Relaxed surfaces of NiIrO4 (P2/c)

Miller indices refer to the conventional cell with roughly a = 4.5 Å, b = 5.5 Å, c = 4.9 Å, beta = 90.3°. A slab's termination, or an adsorbate's site, needn't be the most stable one. Unless it was free, the lattice is the bulk crystal's, which may come from another functional.

A (110) slab (12 Ir, 12 Ni and 48 O atoms), relaxed in r2SCAN:
72
Lattice="4.9926 0 0 0.1391 14.0166 0 0 0 25.5862" pbc="T T F"
O 3.236 5.985 7.107
O 3.306 12.993 7.107
O 0.355 0.146 8.206
O 0.424 7.154 8.206
Ir 3.848 6.25 8.734
Ir 3.917 13.258 8.734
O 2.902 1.099 8.897
O 4.655 4.52 8.866
O 2.971 8.107 8.897
O 4.725 11.528 8.866
Ni 3.84 2.753 9.077
Ni 3.909 9.762 9.077
O 0.607 2.371 9.605
O 0.677 9.38 9.605
O 2.182 5.845 9.71
O 2.252 12.853 9.71
Ir 1.261 0.622 9.885
Ni 1.257 4.142 9.947
Ir 1.331 7.63 9.885
Ni 1.326 11.15 9.947
O 4.681 6.84 10.537
O 4.75 13.848 10.537
O 2.922 3.372 10.58
O 2.992 10.38 10.579
O 2.049 0.926 11.575
O 0.377 4.471 11.623
O 2.119 7.935 11.575
O 0.447 11.48 11.623
Ni 3.715 0.175 12.296
O 4.551 1.922 12.317
Ir 3.735 3.613 12.259
Ni 3.784 7.184 12.296
O 4.62 8.931 12.317
Ir 3.805 10.622 12.259
O 2.886 5.43 12.359
O 2.956 12.438 12.359
O 2.106 3.174 13.228
O 2.176 10.182 13.228
Ni 1.208 1.419 13.29
Ir 1.258 4.989 13.327
O 0.442 6.681 13.27
Ni 1.278 8.428 13.29
Ir 1.327 11.998 13.327
O 0.511 13.689 13.27
O 2.874 0.668 14.011
O 4.616 4.132 13.963
O 2.943 7.677 14.011
O 4.685 11.14 13.963
O 0.312 1.763 15.049
O 2.07 5.231 15.007
O 0.381 8.771 15.049
O 2.14 12.24 15.007
Ni 3.736 4.462 15.639
Ni 3.806 11.47 15.639
Ir 3.662 0.973 15.701
Ir 3.731 7.981 15.701
O 2.81 2.758 15.876
O 2.88 9.766 15.876
O 4.386 6.232 15.981
O 4.455 13.24 15.981
Ni 1.153 5.85 16.509
Ni 1.223 12.858 16.509
O 2.021 0.496 16.69
O 0.338 4.083 16.721
O 2.091 7.504 16.69
O 0.407 11.092 16.721
Ir 1.145 2.353 16.852
Ir 1.214 9.361 16.852
O 4.568 1.449 17.381
O 4.638 8.457 17.381
O 1.756 2.618 18.479
O 1.826 9.626 18.479

A (110) slab with H added as an adsorbate (1 H, 24 Ir, 24 Ni and 96 O atoms, net moment 0.3 μB), relaxed in r2SCAN with the first 72 atoms held:
145
Lattice="9.9853 0 0 0.1391 14.0166 0 0 0 25.5862" pbc="T T F"
O 3.236 5.985 5.857
O 8.229 5.985 5.857
O 3.306 12.993 5.857
O 8.298 12.993 5.857
O 0.355 0.146 6.956
O 5.347 0.146 6.956
O 0.424 7.154 6.956
O 5.417 7.154 6.956
Ir 3.848 6.25 7.484
Ir 8.841 6.25 7.484
Ir 3.917 13.258 7.484
Ir 8.91 13.258 7.484
O 2.902 1.099 7.647
O 7.895 1.099 7.647
O 4.655 4.52 7.616
O 9.648 4.52 7.616
O 2.971 8.107 7.647
O 7.964 8.107 7.647
O 4.725 11.528 7.616
O 9.717 11.528 7.616
Ni 3.84 2.753 7.827
Ni 8.832 2.753 7.827
Ni 3.909 9.762 7.827
Ni 8.902 9.762 7.827
O 0.607 2.371 8.355
O 5.6 2.371 8.355
O 0.677 9.38 8.355
O 5.669 9.38 8.355
O 2.182 5.845 8.46
O 7.175 5.845 8.46
O 2.252 12.853 8.46
O 7.244 12.853 8.46
Ir 1.261 0.622 8.635
Ir 6.254 0.622 8.635
Ir 1.331 7.63 8.635
Ir 6.323 7.63 8.635
Ni 1.257 4.142 8.697
Ni 6.249 4.142 8.697
Ni 1.326 11.15 8.697
Ni 6.319 11.15 8.697
O 2.922 3.372 9.33
O 7.915 3.372 9.33
O 4.681 6.84 9.287
O 9.673 6.84 9.287
O 2.992 10.38 9.329
O 7.984 10.38 9.329
O 4.75 13.848 9.287
O 9.743 13.848 9.287
O 2.049 0.926 10.325
O 7.042 0.926 10.325
O 2.119 7.935 10.325
O 7.111 7.935 10.325
O 0.377 4.471 10.373
O 5.37 4.471 10.373
O 0.447 11.48 10.373
O 5.439 11.48 10.373
Ni 3.715 0.175 11.046
Ni 8.707 0.175 11.046
Ir 3.735 3.613 11.009
Ir 8.728 3.613 11.009
Ni 3.784 7.184 11.046
Ni 8.777 7.184 11.046
Ir 3.805 10.622 11.009
Ir 8.797 10.622 11.009
O 4.551 1.922 11.067
O 9.543 1.922 11.067
O 2.886 5.43 11.109
O 7.879 5.43 11.109
O 4.62 8.931 11.067
O 9.613 8.931 11.067
O 2.956 12.438 11.109
O 7.948 12.438 11.109
Ni 1.207 1.42 12.04
Ni 6.2 1.42 12.041
O 2.106 3.174 11.978
O 7.098 3.174 11.977
O 0.438 6.679 12.025
O 5.433 6.682 12.023
Ni 1.279 8.422 12.034
Ni 6.268 8.431 12.038
O 2.174 10.18 11.972
O 7.168 10.183 11.976
O 0.51 13.688 12.022
O 5.503 13.689 12.021
Ir 1.257 4.989 12.077
Ir 6.25 4.99 12.077
Ir 1.327 11.998 12.076
Ir 6.32 11.999 12.076
O 4.614 4.135 12.715
O 9.608 4.13 12.715
O 4.687 11.14 12.713
O 9.676 11.139 12.72
O 2.872 0.67 12.762
O 7.865 0.667 12.763
O 2.949 7.668 12.754
O 7.927 7.686 12.765
O 0.309 1.761 13.801
O 5.302 1.766 13.8
O 2.069 5.241 13.758
O 7.063 5.233 13.758
O 0.369 8.765 13.783
O 5.379 8.771 13.8
O 2.137 12.239 13.758
O 7.133 12.242 13.759
Ni 3.732 4.465 14.391
Ni 8.727 4.462 14.391
Ir 3.733 7.981 14.437
Ni 3.804 11.477 14.387
Ni 8.793 11.473 14.393
Ir 3.657 0.979 14.45
Ir 8.65 0.973 14.453
Ir 8.691 7.975 14.459
O 2.806 2.763 14.623
O 7.801 2.758 14.624
O 2.871 9.771 14.562
O 7.861 9.771 14.634
O 9.366 6.233 14.744
O 4.451 13.244 14.729
O 9.443 13.235 14.745
O 4.381 6.241 14.751
Ni 6.142 5.844 15.261
Ni 1.145 5.856 15.26
Ni 1.222 12.865 15.26
Ni 6.21 12.866 15.258
O 2.02 0.498 15.443
O 7.011 0.498 15.443
O 2.084 7.52 15.438
O 0.332 4.087 15.47
O 5.325 4.085 15.473
O 7.066 7.507 15.456
Ir 1.2 9.359 15.499
O 0.408 11.078 15.469
O 5.384 11.099 15.472
Ir 1.14 2.355 15.6
Ir 6.134 2.354 15.601
Ir 6.19 9.373 15.608
O 4.564 1.453 16.131
O 9.557 1.451 16.132
O 4.589 8.496 16.14
O 9.651 8.48 16.114
O 1.756 2.625 17.225
O 6.751 2.622 17.227
O 6.796 9.641 17.237
O 1.963 9.728 17.211
H 2.796 9.232 17.296

A (110) slab with CH3 added as an adsorbate (1 C, 3 H, 24 Ir, 24 Ni and 96 O atoms, net moment 0.4 μB), relaxed in r2SCAN with the first 72 atoms held:
148
Lattice="9.9853 0 0 0.1391 14.0166 0 0 0 25.5862" pbc="T T F"
O 3.236 5.985 5.857
O 8.229 5.985 5.857
O 3.306 12.993 5.857
O 8.298 12.993 5.857
O 0.355 0.146 6.956
O 5.347 0.146 6.956
O 0.424 7.154 6.956
O 5.417 7.154 6.956
Ir 3.848 6.25 7.484
Ir 8.841 6.25 7.484
Ir 3.917 13.258 7.484
Ir 8.91 13.258 7.484
O 2.902 1.099 7.647
O 7.895 1.099 7.647
O 4.655 4.52 7.616
O 9.648 4.52 7.616
O 2.971 8.107 7.647
O 7.964 8.107 7.647
O 4.725 11.528 7.616
O 9.717 11.528 7.616
Ni 3.84 2.753 7.827
Ni 8.832 2.753 7.827
Ni 3.909 9.762 7.827
Ni 8.902 9.762 7.827
O 0.607 2.371 8.355
O 5.6 2.371 8.355
O 0.677 9.38 8.355
O 5.669 9.38 8.355
O 2.182 5.845 8.46
O 7.175 5.845 8.46
O 2.252 12.853 8.46
O 7.244 12.853 8.46
Ir 1.261 0.622 8.635
Ir 6.254 0.622 8.635
Ir 1.331 7.63 8.635
Ir 6.323 7.63 8.635
Ni 1.257 4.142 8.697
Ni 6.249 4.142 8.697
Ni 1.326 11.15 8.697
Ni 6.319 11.15 8.697
O 2.922 3.372 9.33
O 7.915 3.372 9.33
O 4.681 6.84 9.287
O 9.673 6.84 9.287
O 2.992 10.38 9.329
O 7.984 10.38 9.329
O 4.75 13.848 9.287
O 9.743 13.848 9.287
O 2.049 0.926 10.325
O 7.042 0.926 10.325
O 2.119 7.935 10.325
O 7.111 7.935 10.325
O 0.377 4.471 10.373
O 5.37 4.471 10.373
O 0.447 11.48 10.373
O 5.439 11.48 10.373
Ni 3.715 0.175 11.046
Ni 8.707 0.175 11.046
Ir 3.735 3.613 11.009
Ir 8.728 3.613 11.009
Ni 3.784 7.184 11.046
Ni 8.777 7.184 11.046
Ir 3.805 10.622 11.009
Ir 8.797 10.622 11.009
O 4.551 1.922 11.067
O 9.543 1.922 11.067
O 2.886 5.43 11.109
O 7.879 5.43 11.109
O 4.62 8.931 11.067
O 9.613 8.931 11.067
O 2.956 12.438 11.109
O 7.948 12.438 11.109
Ni 1.208 1.419 12.04
Ni 6.201 1.42 12.041
O 2.106 3.173 11.977
O 7.098 3.173 11.977
O 0.438 6.68 12.027
O 5.433 6.682 12.025
Ni 1.281 8.423 12.037
Ni 6.267 8.431 12.041
O 2.175 10.18 11.975
O 7.167 10.184 11.976
O 0.51 13.689 12.022
O 5.503 13.689 12.021
Ir 1.257 4.989 12.076
Ir 6.25 4.989 12.076
Ir 1.328 11.998 12.075
Ir 6.32 11.999 12.076
O 4.615 4.133 12.714
O 9.607 4.13 12.715
O 4.687 11.139 12.713
O 9.676 11.14 12.717
O 2.873 0.669 12.762
O 7.866 0.666 12.763
O 2.949 7.675 12.763
O 7.932 7.692 12.764
O 0.311 1.759 13.801
O 5.304 1.763 13.801
O 2.071 5.239 13.755
O 7.063 5.232 13.757
O 0.367 8.772 13.793
O 5.377 8.771 13.804
O 2.144 12.245 13.753
O 7.132 12.24 13.757
Ni 3.732 4.461 14.39
Ni 8.726 4.457 14.392
Ni 3.806 11.473 14.389
Ni 8.796 11.47 14.391
Ir 3.66 0.975 14.451
Ir 8.651 0.972 14.453
Ir 3.73 7.985 14.45
Ir 8.689 7.964 14.461
O 2.808 2.759 14.624
O 7.801 2.755 14.625
O 2.872 9.772 14.589
O 7.861 9.766 14.635
O 4.453 13.242 14.734
O 9.443 13.235 14.745
O 4.375 6.238 14.754
O 9.365 6.226 14.75
Ni 1.146 5.845 15.255
Ni 6.136 5.837 15.257
Ni 1.225 12.863 15.251
Ni 6.213 12.863 15.257
O 2.021 0.495 15.444
O 7.013 0.495 15.444
O 2.075 7.516 15.445
O 7.066 7.496 15.449
O 0.333 4.082 15.472
O 5.323 4.081 15.475
Ir 1.19 9.351 15.513
O 0.417 11.083 15.461
O 5.391 11.095 15.477
Ir 1.142 2.351 15.601
Ir 6.134 2.351 15.602
Ir 6.195 9.368 15.609
O 4.565 1.448 16.134
O 9.558 1.448 16.134
O 4.611 8.476 16.136
O 9.636 8.476 16.122
O 1.758 2.623 17.227
O 6.751 2.621 17.229
O 6.807 9.623 17.24
O 1.864 9.704 17.257
H 2.642 7.93 17.953
C 1.892 8.68 18.223
H 0.909 8.2 18.299
H 2.156 9.14 19.175
